Relaxed surfaces of Rh2Bi3 (P63/mmc)

Miller indices refer to the conventional cell with roughly a = 4.5 Å, c = 13.5 Å. A slab's termination, or an adsorbate's site, needn't be the most stable one. Unless it was free, the lattice is the bulk crystal's, which may come from another functional.

A (10-10) slab (18 Bi and 12 Rh atoms), relaxed in RPBE:
30
Lattice="4.5579 0 0 0 13.6649 0 0 0 26.3018" pbc="T T F"
Bi 0 3.416 7.578
Bi 2.279 7.838 8.516
Bi 2.279 12.659 8.516
Rh 2.279 1.982 8.725
Rh 2.279 4.85 8.725
Bi 0 0.929 9.898
Bi 0 5.903 9.898
Rh 0 8.79 9.935
Rh 0 11.707 9.935
Bi 2.279 10.249 11.057
Bi 2.279 3.416 11.159
Rh 0 2.017 12.499
Rh 0 4.815 12.499
Bi 0 7.87 12.54
Bi 0 12.628 12.54
Bi 2.279 1.037 13.762
Bi 2.279 5.795 13.762
Rh 2.279 8.85 13.803
Rh 2.279 11.647 13.803
Bi 0 10.249 15.143
Bi 0 3.416 15.245
Rh 2.279 1.957 16.367
Rh 2.279 4.875 16.367
Bi 2.279 7.762 16.403
Bi 2.279 12.735 16.403
Rh 0 8.815 17.577
Rh 0 11.683 17.577
Bi 0 1.006 17.786
Bi 0 5.826 17.786
Bi 2.279 10.249 18.724

A (10-10) slab with O2H added as an adsorbate (36 Bi, 1 H, 2 O and 24 Rh atoms), relaxed in RPBE with the first 30 atoms held:
63
Lattice="9.1158 0 0 0 13.6649 0 0 0 26.3018" pbc="T T F"
Bi 0 3.416 6.328
Bi 4.558 3.416 6.328
Bi 2.279 7.838 7.266
Bi 6.837 7.838 7.266
Bi 2.279 12.659 7.266
Bi 6.837 12.659 7.266
Rh 2.279 1.982 7.475
Rh 6.837 1.982 7.475
Rh 2.279 4.85 7.475
Rh 6.837 4.85 7.475
Bi 0 0.929 8.648
Bi 4.558 0.929 8.648
Bi 0 5.903 8.648
Bi 4.558 5.903 8.648
Rh 0 8.79 8.685
Rh 4.558 8.79 8.685
Rh 0 11.707 8.685
Rh 4.558 11.707 8.685
Bi 2.279 10.249 9.807
Bi 6.837 10.249 9.807
Bi 2.279 3.416 9.909
Bi 6.837 3.416 9.909
Rh 0 2.017 11.249
Rh 4.558 2.017 11.249
Rh 0 4.815 11.249
Rh 4.558 4.815 11.249
Bi 0 7.87 11.29
Bi 4.558 7.87 11.29
Bi 0 12.628 11.29
Bi 4.558 12.628 11.29
Bi 2.28 1.041 12.489
Bi 2.28 5.791 12.489
Rh 6.836 8.834 12.549
Rh 2.279 8.86 12.525
Rh 2.279 11.638 12.526
Rh 6.836 11.664 12.549
Bi 6.835 1.066 12.579
Bi 6.834 5.767 12.579
Bi 4.584 10.249 13.874
Bi 9.091 10.249 13.871
Bi 0.037 3.416 13.97
Bi 4.527 3.416 13.973
Rh 2.282 1.92 15.104
Rh 2.282 4.912 15.105
Bi 2.282 7.81 15.116
Bi 2.282 12.687 15.116
Rh 6.84 1.974 15.246
Rh 6.839 4.858 15.247
Bi 6.831 7.768 15.155
Bi 6.831 12.729 15.155
Rh 4.556 8.822 16.325
Rh 9.111 8.813 16.318
Rh 4.555 11.676 16.325
Rh 9.111 11.685 16.318
Bi 0.067 0.918 16.569
Bi 4.496 0.915 16.568
Bi 0.067 5.914 16.569
Bi 4.496 5.918 16.568
O 7.073 3.417 16.836
Bi 2.263 10.248 17.476
Bi 6.842 10.249 17.499
O 6.027 3.415 17.974
H 6.644 3.412 18.731

A (10-10) slab with O2H added as an adsorbate (36 Bi, 1 H, 2 O and 24 Rh atoms), relaxed in RPBE with the first 30 atoms held:
63
Lattice="9.1158 0 0 0 13.6649 0 0 0 26.3018" pbc="T T F"
Bi 0 3.416 6.328
Bi 4.558 3.416 6.328
Bi 2.279 7.838 7.266
Bi 6.837 7.838 7.266
Bi 2.279 12.659 7.266
Bi 6.837 12.659 7.266
Rh 2.279 1.982 7.475
Rh 6.837 1.982 7.475
Rh 2.279 4.85 7.475
Rh 6.837 4.85 7.475
Bi 0 0.929 8.648
Bi 4.558 0.929 8.648
Bi 0 5.903 8.648
Bi 4.558 5.903 8.648
Rh 0 8.79 8.685
Rh 4.558 8.79 8.685
Rh 0 11.707 8.685
Rh 4.558 11.707 8.685
Bi 2.279 10.249 9.807
Bi 6.837 10.249 9.807
Bi 2.279 3.416 9.909
Bi 6.837 3.416 9.909
Rh 0 2.017 11.249
Rh 4.558 2.017 11.249
Rh 0 4.815 11.249
Rh 4.558 4.815 11.249
Bi 0 7.87 11.29
Bi 4.558 7.87 11.29
Bi 0 12.628 11.29
Bi 4.558 12.628 11.29
Bi 2.29 1.024 12.507
Bi 6.827 1.031 12.498
Bi 2.289 5.815 12.54
Bi 6.825 5.817 12.542
Rh 6.842 11.611 12.536
Rh 2.275 8.807 12.616
Rh 6.847 8.804 12.621
Rh 2.269 11.619 12.552
Bi 9.115 3.383 13.857
Bi 0.002 10.245 13.919
Bi 4.553 10.209 13.876
Bi 4.552 3.428 14.004
Rh 2.247 1.974 15.108
Rh 6.857 1.986 15.099
Bi 2.232 12.738 15.14
Bi 6.848 12.749 15.116
Rh 2.255 4.87 15.179
Rh 6.86 4.876 15.182
Bi 2.17 7.733 15.227
Bi 6.958 7.732 15.233
Rh 4.567 8.798 16.27
Rh 4.548 11.733 16.282
Rh 9.074 11.721 16.356
Bi 4.551 1 16.511
Bi 9.101 1.038 16.54
Bi 4.556 5.902 16.54
Rh 0.017 8.982 16.489
Bi 0.001 4.938 16.729
Bi 2.426 10.308 17.503
Bi 6.703 10.328 17.496
O 8.992 7.198 17.679
O 0.847 7.117 18.832
H 0.229 7.307 19.564

A (10-10) slab with O2H added as an adsorbate (36 Bi, 1 H, 2 O and 24 Rh atoms), relaxed in RPBE with the first 30 atoms held:
63
Lattice="9.1158 0 0 0 13.6649 0 0 0 26.3018" pbc="T T F"
Bi 0 3.416 6.328
Bi 4.558 3.416 6.328
Bi 2.279 7.838 7.266
Bi 6.837 7.838 7.266
Bi 2.279 12.659 7.266
Bi 6.837 12.659 7.266
Rh 2.279 1.982 7.475
Rh 6.837 1.982 7.475
Rh 2.279 4.85 7.475
Rh 6.837 4.85 7.475
Bi 0 0.929 8.648
Bi 4.558 0.929 8.648
Bi 0 5.903 8.648
Bi 4.558 5.903 8.648
Rh 0 8.79 8.685
Rh 4.558 8.79 8.685
Rh 0 11.707 8.685
Rh 4.558 11.707 8.685
Bi 2.279 10.249 9.807
Bi 6.837 10.249 9.807
Bi 2.279 3.416 9.909
Bi 6.837 3.416 9.909
Rh 0 2.017 11.249
Rh 4.558 2.017 11.249
Rh 0 4.815 11.249
Rh 4.558 4.815 11.249
Bi 0 7.87 11.29
Bi 4.558 7.87 11.29
Bi 0 12.628 11.29
Bi 4.558 12.628 11.29
Bi 2.286 1.018 12.507
Bi 6.831 1.01 12.501
Bi 2.285 5.816 12.517
Bi 6.832 5.822 12.51
Rh 2.272 8.838 12.598
Rh 6.842 8.841 12.595
Rh 2.275 11.637 12.573
Rh 6.84 11.639 12.575
Bi 9.106 3.41 13.926
Bi 4.56 10.233 13.89
Bi 0.002 10.254 13.908
Bi 4.567 3.412 13.962
Rh 2.291 1.987 15.093
Rh 6.823 1.97 15.095
Rh 2.292 4.831 15.104
Rh 6.823 4.847 15.103
Bi 2.181 7.717 15.206
Bi 6.938 7.718 15.205
Bi 2.211 12.766 15.175
Bi 6.915 12.766 15.178
Rh 4.559 8.77 16.261
Rh 4.563 11.714 16.263
Rh 0.002 8.928 16.36
Rh 0.008 11.646 16.357
Bi 4.557 0.977 16.512
Bi 4.556 5.853 16.507
Bi 0.015 1.277 16.594
Bi 0.014 5.449 16.63
Bi 2.392 10.256 17.483
Bi 6.728 10.254 17.484
H 7.091 3.365 17.823
O 9.02 3.394 17.903
O 7.714 3.406 18.588

A (10-10) slab with O2H added as an adsorbate (36 Bi, 1 H, 2 O and 24 Rh atoms), relaxed in RPBE with the first 30 atoms held:
63
Lattice="9.1158 0 0 0 13.6649 0 0 0 26.3018" pbc="T T F"
Bi 0 3.416 6.328
Bi 4.558 3.416 6.328
Bi 2.279 7.838 7.266
Bi 6.837 7.838 7.266
Bi 2.279 12.659 7.266
Bi 6.837 12.659 7.266
Rh 2.279 1.982 7.475
Rh 6.837 1.982 7.475
Rh 2.279 4.85 7.475
Rh 6.837 4.85 7.475
Bi 0 0.929 8.648
Bi 4.558 0.929 8.648
Bi 0 5.903 8.648
Bi 4.558 5.903 8.648
Rh 0 8.79 8.685
Rh 4.558 8.79 8.685
Rh 0 11.707 8.685
Rh 4.558 11.707 8.685
Bi 2.279 10.249 9.807
Bi 6.837 10.249 9.807
Bi 2.279 3.416 9.909
Bi 6.837 3.416 9.909
Rh 0 2.017 11.249
Rh 4.558 2.017 11.249
Rh 0 4.815 11.249
Rh 4.558 4.815 11.249
Bi 0 7.87 11.29
Bi 4.558 7.87 11.29
Bi 0 12.628 11.29
Bi 4.558 12.628 11.29
Bi 6.837 1.044 12.507
Bi 2.279 5.792 12.492
Bi 6.837 5.781 12.509
Rh 2.279 11.633 12.54
Rh 6.837 11.606 12.516
Bi 2.279 1.068 12.566
Rh 2.279 8.834 12.554
Rh 6.837 8.819 12.574
Bi 0.001 10.209 13.888
Bi 4.556 10.209 13.888
Bi 0.011 3.383 14.021
Bi 4.547 3.384 14.021
Rh 6.838 1.931 15.12
Rh 2.278 4.881 15.094
Rh 6.836 4.858 15.104
Bi 2.28 12.674 15.143
Bi 6.837 12.678 15.114
Rh 2.28 1.849 15.228
Bi 2.278 7.748 15.15
Bi 6.835 7.735 15.156
Rh 4.555 8.773 16.338
Rh 9.114 8.773 16.338
Rh 4.562 11.63 16.329
Rh 9.113 11.63 16.329
Bi 4.561 5.819 16.54
Bi 9.11 5.82 16.54
Bi 4.618 0.867 16.626
Bi 9.056 0.866 16.625
O 2.282 1.876 17.468
H 2.277 3.801 17.466
Bi 2.278 10.227 17.5
Bi 6.837 10.219 17.476
O 2.286 3.156 18.212
